Relaxed crystal structures

ZnScMo3O8 (Cc), relaxed in r2SCAN+U:
{"group": "Cc", "cell": {"a": 6.078, "b": 10.665, "c": 9.733, "beta": 90.54}, "sites": [["Zn", "4a", 0, 0.1649, 0], ["Sc", "4a", 0.0054, 0.1682, 0.6017], ["Mo", "4a", 0.2353, 0.4203, 0.8174], ["Mo", "4a", 0.238, 0.0865, 0.3235], ["Mo", "4a", 0.4983, 0.1624, 0.8185], ["O", "4a", 0.0054, 0.3304, 0.7178], ["O", "4a", 0.2202, 0.249, 0.4521], ["O", "4a", 0.2516, 0.0875, 0.7195], ["O", "4a", 0.2541, 0.4143, 0.2209], ["O", "4a", 0.2744, 0.2599, 0.9445], ["O", "4a", 0.4828, 0.484, 0.9535], ["O", "4a", 0.4836, 0.3296, 0.7009], ["O", "4a", 0.4905, 0.0005, 0.9324]]}

Sc2MoO6 (P42/mnm), relaxed in r2SCAN+U:
{"group": "P4_2/mnm", "cell": {"a": 4.75, "c": 9.317}, "sites": [["Sc", "4e", 0, 0, 0.3333], ["Mo", "2a", 0, 0, 0], ["O", "4f", 0.2874, 0.2874, 0], ["O", "8j", 0.3103, 0.3103, 0.347]]}

ZnMoO4 (P-1), relaxed in r2SCAN+U:
{"group": "P-1", "cell": {"a": 6.958, "b": 8.341, "c": 9.7, "alpha": 96.56, "beta": 107.06, "gamma": 101.72}, "sites": [["Zn", "2i", 0.0323, 0.1146, 0.2876], ["Zn", "2i", 0.2534, 0.6952, 0.9099], ["Zn", "2i", 0.4663, 0.3054, 0.512], ["Mo", "2i", 0.0225, 0.2962, 0.6249], ["Mo", "2i", 0.3006, 0.3969, 0.1603], ["Mo", "2i", 0.4942, 0.0109, 0.2431], ["O", "2i", 0.0218, 0.1228, 0.7141], ["O", "2i", 0.0488, 0.2684, 0.1433], ["O", "2i", 0.1424, 0.2719, 0.4838], ["O", "2i", 0.1522, 0.4805, 0.7529], ["O", "2i", 0.2348, 0.7009, 0.4615], ["O", "2i", 0.2549, 0.5617, 0.0723], ["O", "2i", 0.2641, 0.8671, 0.7624], ["O", "2i", 0.3395, 0.9049, 0.0697], ["O", "2i", 0.3508, 0.1377, 0.3178], ["O", "2i", 0.4413, 0.2888, 0.0773], ["O", "2i", 0.4467, 0.4779, 0.3501], ["O", "2i", 0.4504, 0.1348, 0.6464]]}

ZnMoO2 (R-3m), relaxed in r2SCAN+U:
{"group": "R-3m", "cell": {"a": 3.168, "c": 18.566}, "sites": [["Zn", "3a", 0, 0, 0], ["Mo", "3b", 0, 0, 0.5], ["O", "6c", 0, 0, 0.1075]]}

ZnMo8O10 (Cc), relaxed in r2SCAN+U:
{"group": "Cc", "cell": {"a": 8.851, "b": 8.867, "c": 13.065, "beta": 109.72}, "sites": [["Zn", "4a", 0, 0.1262, 0], ["Mo", "4a", 0.005, 0.2501, 0.2531], ["Mo", "4a", 0.0071, 0.2537, 0.7468], ["Mo", "4a", 0.0761, 0.5, 0.4041], ["Mo", "4a", 0.1729, 0.2495, 0.594], ["Mo", "4a", 0.2458, 0.0133, 0.753], ["Mo", "4a", 0.2631, 0.4808, 0.2453], ["Mo", "4a", 0.3268, 0.2544, 0.9058], ["Mo", "4a", 0.4178, 0.001, 0.5952], ["O", "4a", 0.0012, 0.0031, 0.2492], ["O", "4a", 0.0738, 0.2605, 0.4238], ["O", "4a", 0.0922, 0.2613, 0.9159], ["O", "4a", 0.1464, 0.486, 0.5772], ["O", "4a", 0.1727, 0.0114, 0.5833], ["O", "4a", 0.2534, 0.2395, 0.2495], ["O", "4a", 0.3208, 0.4932, 0.9127], ["O", "4a", 0.347, 0.0175, 0.9239], ["O", "4a", 0.4071, 0.2408, 0.5835], ["O", "4a", 0.4252, 0.2364, 0.076]]}

Sc3MoO6 (R-3), relaxed in r2SCAN+U:
{"group": "R-3", "cell": {"a": 8.915, "c": 10.51}, "sites": [["Sc", "18f", 0.0404, 0.2658, 0.2083], ["Mo", "3a", 0, 0, 0], ["Mo", "3b", 0, 0, 0.5], ["O", "18f", 0.0213, 0.218, 0.4005], ["O", "18f", 0.0273, 0.1875, 0.8674]]}

ScMoO3 (R-3), relaxed in r2SCAN+U:
{"group": "R-3", "cell": {"a": 5.321, "c": 14.571}, "sites": [["Sc", "6c", 0, 0, 0.3565], ["Mo", "6c", 0, 0, 0.1541], ["O", "18f", 0.299, -0.0044, 0.2512]]}

ZnMoO4 (P2/c), relaxed in r2SCAN+U:
{"group": "P2/c", "cell": {"a": 4.678, "b": 5.736, "c": 4.874, "beta": 90.17}, "sites": [["Zn", "2e", 0, 0.1868, 0.25], ["Mo", "2f", 0.5, 0.6894, 0.25], ["O", "4g", 0.2443, 0.1233, 0.5944], ["O", "4g", 0.2828, 0.3944, 0.0602]]}
